Relaxed surfaces of GeCs2Te2La2 (R-3m)

Miller indices refer to the conventional cell with roughly a = 4.6 Å, c = 50.7 Å. A slab's termination, or an adsorbate's site, needn't be the most stable one. Unless it was free, the lattice is the bulk crystal's, which may come from another functional.

A (0001) slab (2 Cs, 1 Ge, 2 La and 2 Te atoms, net moment 0.2 μB), relaxed in r2SCAN+rVV10:
7
Lattice="4.6029 0 0 -2.3015 3.9862 0 0 0 28.5031" pbc="T T F"
Cs 0 0 8.246
Te 2.301 1.329 10.607
La 0 2.657 12.556
Ge 0 0 14.252
La 2.301 1.329 15.947
Te 0 2.657 17.896
Cs 0 0 20.257
